Relaxed point defects in ThHfO4 (P2/c)

Each is one defect in a periodic cell, named by the atoms that it adds and removes. Nearby atoms may have rearranged, and its site needn't be the most stable one. Unless it was free, the lattice is the bulk crystal's, which may come from another functional.

N in place of one O atom (Hf12NO47Th12, charge +3), loosely relaxed in HSE06:
72
Lattice="5.9246 -5.5885 -5.472 5.9246 5.5885 -5.472 4.1098 0 10.9623" pbc="T T T"
O 10.211 0.377 -8.683
Hf 8.72 -1.73 -6.829
Th 11.224 1.321 -6.781
O 9.931 -0.359 -5.952
O 7.457 -2.618 -5.466
O 7.332 3.171 -5.504
O 9.819 2.638 -5.404
O 12.454 0.416 -4.99
O 7.114 0.52 -4.904
O 6.982 -5.067 -4.565
Th 5.76 -1.242 -4.188
Th 11.084 -1.26 -4.101
Hf 8.436 1.799 -4.084
Th 5.599 4.182 -4.14
N 7.051 -4.585 -3.172
O 4.362 0.399 -3.214
O 9.661 0.448 -3.231
O 9.252 -2.619 -2.804
O 7.04 2.601 -2.755
O 4.188 3.048 -2.689
O 9.558 3.088 -2.661
O 4.263 -2.48 -2.638
O 7.015 5.391 -2.366
O 6.806 -0.625 -2.237
O 12.169 -0.399 -2.214
Th 5.535 1.314 -1.406
Th 10.831 1.332 -1.358
Hf 8.251 -1.659 -1.312
Hf 2.795 -1.648 -1.349
Hf 8.233 3.861 -1.314
O 9.432 -0.363 -0.495
O 14.709 -0.431 -0.514
O 3.758 -0.111 -0.288
O 6.76 -2.564 -0.174
O 6.782 3.129 -0.061
O 12.065 -2.518 -0.02
O 4.108 2.61 -0.03
O 9.232 2.563 0.037
O 9.25 -3.015 0.059
O 6.585 0.424 0.471
O 11.889 0.456 0.555
Hf 2.906 1.472 1.111
Hf 7.829 -3.871 1.313
Th 5.257 -1.302 1.397
Th 10.515 -1.262 1.413
Hf 7.824 1.761 1.375
Hf 13.151 1.757 1.395
O 9.076 -5.148 2.225
O 9.104 0.462 2.217
O 3.935 0.332 2.317
O 6.457 -3.042 2.634
O 11.744 -3.057 2.722
O 6.39 2.54 2.679
O 11.797 2.594 2.736
O 8.93 -2.522 2.806
O 8.891 3.087 2.788
O 6.314 -0.397 3.263
O 11.54 -0.422 3.341
Th 10.103 -4.231 4.075
Hf 7.534 -1.712 4.114
Th 10.185 1.345 4.099
Hf 7.487 3.872 4.097
Th 4.901 1.297 4.161
O 3.456 -0.364 5.016
O 8.792 -0.391 4.964
O 6.146 -2.499 5.429
O 8.637 -3.05 5.553
O 8.596 2.504 5.551
O 5.949 0.4 6.031
Th 4.562 -1.286 6.888
Hf 7.19 1.708 6.881
O 5.597 -0.352 8.838

N in place of one O atom (Hf12NO47Th12, charge +2, atomic moments summing to 0.7 μB), loosely relaxed in HSE06:
72
Lattice="5.9246 -5.5885 -5.472 5.9246 5.5885 -5.472 4.1098 0 10.9623" pbc="T T T"
O 10.328 0.442 -8.726
Hf 8.729 -1.737 -6.854
Th 11.366 1.265 -6.812
O 10.009 -0.397 -6.001
O 7.397 -2.599 -5.521
O 7.343 3.078 -5.534
O 9.821 2.554 -5.429
O 7.162 0.426 -4.97
O 12.485 0.381 -4.952
Th 5.763 -1.271 -4.201
Th 11.117 -1.263 -4.128
Hf 8.435 1.734 -4.116
Th 5.733 4.271 -4.125
O 4.358 0.399 -3.255
O 9.715 0.437 -3.267
O 7.034 2.491 -2.78
N 7.755 -3.077 -2.691
O 4.292 -2.489 -2.651
O 8.976 -2.41 -2.699
O 4.196 3.058 -2.705
O 9.5 3.1 -2.693
O 6.771 -0.459 -2.292
O 12.158 -0.446 -2.223
O 6.856 5.166 -2.222
Hf 2.806 -1.705 -1.371
Th 5.475 1.311 -1.428
Hf 8.106 3.849 -1.353
Th 10.809 1.303 -1.342
Hf 7.911 -1.435 -1.016
O 9.485 -0.38 -0.475
O 14.67 -0.441 -0.531
O 3.864 -0.228 -0.344
O 6.607 -2.563 0.042
O 12.035 -2.541 -0.037
O 3.996 2.552 -0.01
O 6.719 3.012 -0.044
O 9.142 -2.997 0.073
O 9.198 2.503 0.064
O 6.815 0.177 0.315
O 1.162 0.347 0.451
O 11.915 0.431 0.548
Hf 2.666 1.438 1.03
Hf 7.818 -3.858 1.393
Th 5.138 -1.319 1.437
Th 10.523 -1.289 1.411
Hf 7.824 1.692 1.373
Hf 13.165 1.74 1.384
O 9.076 -5.183 2.199
O 9.1 0.414 2.238
O 3.87 0.493 2.272
O 6.423 -3.065 2.719
O 11.756 -3.069 2.705
O 6.341 2.482 2.652
O 11.801 2.537 2.721
O 8.901 -2.53 2.798
O 8.862 3.038 2.771
O 6.264 -0.4 3.252
O 11.588 -0.416 3.293
Th 10.129 -4.308 4.075
Hf 7.514 -1.722 4.112
Th 10.189 1.325 4.105
Hf 7.495 3.837 4.106
Th 4.849 1.276 4.202
O 3.468 -0.438 4.96
O 8.787 -0.405 4.96
O 6.136 -2.506 5.443
O 8.621 -3.055 5.528
O 8.595 2.501 5.525
O 5.943 0.402 6.001
Th 4.55 -1.334 6.857
Hf 7.212 1.717 6.852
O 5.64 -0.423 8.722

N in place of one O atom (Hf12NO47Th12, charge +1), loosely relaxed in HSE06:
72
Lattice="5.9246 -5.5885 -5.472 5.9246 5.5885 -5.472 4.1098 0 10.9623" pbc="T T T"
O 10.339 0.434 -8.731
Hf 8.732 -1.726 -6.864
Th 11.433 1.274 -6.835
O 10.031 -0.407 -6.021
O 7.356 -2.567 -5.574
O 7.346 3.076 -5.528
O 9.828 2.518 -5.439
O 7.183 0.415 -4.977
O 12.481 0.394 -4.947
Hf 8.47 -3.994 -4.276
Th 5.811 -1.287 -4.151
Th 11.087 -1.258 -4.135
Hf 8.436 1.734 -4.118
Th 5.739 4.266 -4.127
O 4.359 0.405 -3.267
O 9.717 0.439 -3.269
O 7.031 2.497 -2.787
N 7.522 -3.028 -2.68
O 4.29 -2.515 -2.673
O 8.977 -2.445 -2.728
O 4.189 3.06 -2.71
O 9.501 3.086 -2.691
O 6.791 -0.372 -2.253
O 12.156 -0.44 -2.23
O 6.846 5.131 -2.221
Hf 2.829 -1.737 -1.378
Th 5.447 1.306 -1.4
Hf 8.102 3.829 -1.356
Th 10.804 1.298 -1.345
Hf 7.938 -1.52 -1.121
O 9.466 -0.406 -0.504
O 14.679 -0.443 -0.529
O 3.996 -0.353 -0.449
O 12.029 -2.54 -0.05
O 6.634 -2.533 0.048
O 3.942 2.552 0.027
O 6.708 3.034 -0.033
O 9.159 -3.022 0.086
O 9.19 2.492 0.059
O 6.721 0.262 0.397
O 1.178 0.38 0.488
O 11.912 0.422 0.533
Hf 7.815 -3.857 1.403
Th 5.138 -1.303 1.421
Th 10.51 -1.295 1.393
Hf 7.802 1.702 1.379
Hf 13.17 1.727 1.382
O 9.081 -5.179 2.207
O 9.093 0.416 2.23
O 3.85 0.488 2.222
O 6.429 -3.072 2.733
O 11.753 -3.075 2.691
O 6.332 2.494 2.664
O 11.794 2.518 2.71
O 8.904 -2.525 2.801
O 8.866 3.047 2.779
O 6.252 -0.404 3.275
O 11.591 -0.413 3.269
Th 10.149 -4.306 4.085
Hf 7.52 -1.72 4.127
Th 10.185 1.308 4.104
Hf 7.49 3.842 4.102
Th 4.81 1.275 4.173
O 3.46 -0.45 4.953
O 8.806 -0.418 4.965
O 8.621 -3.07 5.529
O 6.133 -2.507 5.45
O 8.594 2.498 5.519
O 5.922 0.408 5.997
Hf 7.208 1.708 6.841
Th 4.55 -1.332 6.861
O 5.647 -0.439 8.735

N in place of one O atom (Hf12NO47Th12, atomic moments summing to 0.7 μB), relaxed in HSE06:
72
Lattice="5.9246 -5.5885 -5.472 5.9246 5.5885 -5.472 4.1098 0 10.9623" pbc="T T T"
O 10.306 0.423 -8.731
Hf 8.731 -1.732 -6.862
Th 11.404 1.278 -6.827
O 9.999 -0.423 -5.997
O 7.341 -2.539 -5.572
O 7.342 3.073 -5.521
O 9.821 2.513 -5.432
O 7.17 0.419 -4.96
O 12.469 0.425 -4.933
Hf 8.443 -3.92 -4.184
Th 5.795 -1.293 -4.118
Th 11.068 -1.296 -4.101
Hf 8.43 1.732 -4.107
Th 5.754 4.278 -4.111
O 4.372 0.418 -3.266
O 9.699 0.428 -3.258
N 7.125 -3.088 -2.775
O 7.034 2.5 -2.782
O 4.221 -2.514 -2.697
O 9.415 -2.511 -2.702
O 4.189 3.072 -2.714
O 9.51 3.074 -2.692
O 6.848 -0.391 -2.207
O 12.163 -0.433 -2.211
O 6.829 5.124 -2.205
Hf 2.813 -1.736 -1.375
Th 5.46 1.299 -1.375
Th 10.786 1.297 -1.358
Hf 8.115 3.843 -1.363
Hf 8.077 -1.696 -1.313
O 4.05 -0.407 -0.506
O 9.411 -0.419 -0.511
O 14.698 -0.43 -0.515
O 6.72 -2.5 0.006
O 12.045 -2.517 -0.038
O 3.915 2.529 0.024
O 9.205 2.505 0.049
O 6.73 3.073 -0.027
O 9.204 -3.067 0.065
O 1.214 0.396 0.497
O 6.565 0.411 0.516
O 11.88 0.427 0.532
Hf 7.819 -3.853 1.388
Th 5.16 -1.297 1.384
Th 10.487 -1.298 1.379
Hf 7.811 1.729 1.378
Hf 13.153 1.73 1.381
O 9.086 -5.169 2.218
O 3.788 0.419 2.216
O 9.09 0.427 2.224
O 6.431 -3.079 2.72
O 11.75 -3.081 2.691
O 6.4 2.509 2.697
O 11.764 2.51 2.71
O 8.906 -2.512 2.791
O 8.896 3.072 2.784
O 6.246 -0.422 3.274
O 11.575 -0.422 3.265
Th 10.165 -4.292 4.102
Hf 7.517 -1.727 4.121
Th 4.829 1.292 4.12
Th 10.181 1.296 4.112
Hf 7.507 3.853 4.112
O 3.455 -0.433 4.955
O 8.795 -0.424 4.958
O 6.129 -2.507 5.448
O 8.61 -3.077 5.525
O 8.602 2.503 5.517
O 5.933 0.421 5.998
Th 4.556 -1.304 6.849
Hf 7.213 1.719 6.842
O 5.646 -0.432 8.738

N in place of one O atom (Hf12NO47Th12, charge -1), relaxed in HSE06:
72
Lattice="5.9246 -5.5885 -5.472 5.9246 5.5885 -5.472 4.1098 0 10.9623" pbc="T T T"
O 10.303 0.428 -8.743
Th 11.428 1.332 -6.865
Hf 8.742 -1.729 -6.844
O 10.002 -0.422 -6
O 7.336 -2.527 -5.55
O 7.333 3.065 -5.514
O 9.817 2.525 -5.422
O 7.182 0.412 -4.953
O 12.499 0.433 -4.951
Hf 8.392 -3.839 -4.079
Th 5.806 -1.33 -4.059
Th 11.089 -1.296 -4.114
Hf 8.433 1.728 -4.104
Th 5.771 4.294 -4.109
O 9.714 0.432 -3.266
O 4.379 0.432 -3.25
N 7.032 -3.033 -2.764
O 7.041 2.514 -2.783
O 4.165 -2.502 -2.701
O 9.606 -2.499 -2.673
O 4.197 3.085 -2.709
O 9.519 3.071 -2.685
O 6.882 -0.357 -2.187
O 12.193 -0.428 -2.213
O 6.849 5.138 -2.214
Hf 8.092 -1.774 -1.402
Hf 2.802 -1.732 -1.358
Th 5.464 1.304 -1.361
Th 10.783 1.278 -1.356
Hf 8.131 3.857 -1.367
O 4.085 -0.431 -0.524
O 9.424 -0.427 -0.521
O 14.724 -0.436 -0.518
O 6.744 -2.482 0.017
O 12.06 -2.508 -0.035
O 3.902 2.538 0.041
O 9.222 2.509 0.048
O 6.75 3.079 -0.035
O 9.215 -3.088 0.051
O 1.248 0.401 0.502
O 11.881 0.424 0.533
O 6.537 0.446 0.552
Hf 7.822 -3.852 1.382
Th 5.16 -1.29 1.386
Th 10.476 -1.3 1.359
Hf 7.833 1.731 1.376
Hf 13.141 1.734 1.388
O 9.104 -5.157 2.225
O 3.764 0.42 2.232
O 9.094 0.423 2.226
O 6.438 -3.088 2.725
O 11.758 -3.089 2.699
O 6.458 2.503 2.71
O 11.742 2.499 2.72
O 8.916 -2.505 2.792
O 8.923 3.08 2.783
O 6.254 -0.432 3.277
O 11.572 -0.432 3.263
Th 10.192 -4.288 4.119
Hf 7.528 -1.734 4.129
Th 4.851 1.308 4.1
Th 10.185 1.274 4.128
Hf 7.526 3.851 4.109
O 3.473 -0.432 4.959
O 8.799 -0.436 4.969
O 8.605 -3.094 5.524
O 6.132 -2.506 5.457
O 8.61 2.5 5.519
O 5.948 0.427 6.003
Th 4.562 -1.296 6.851
Hf 7.223 1.722 6.851
O 5.653 -0.43 8.74
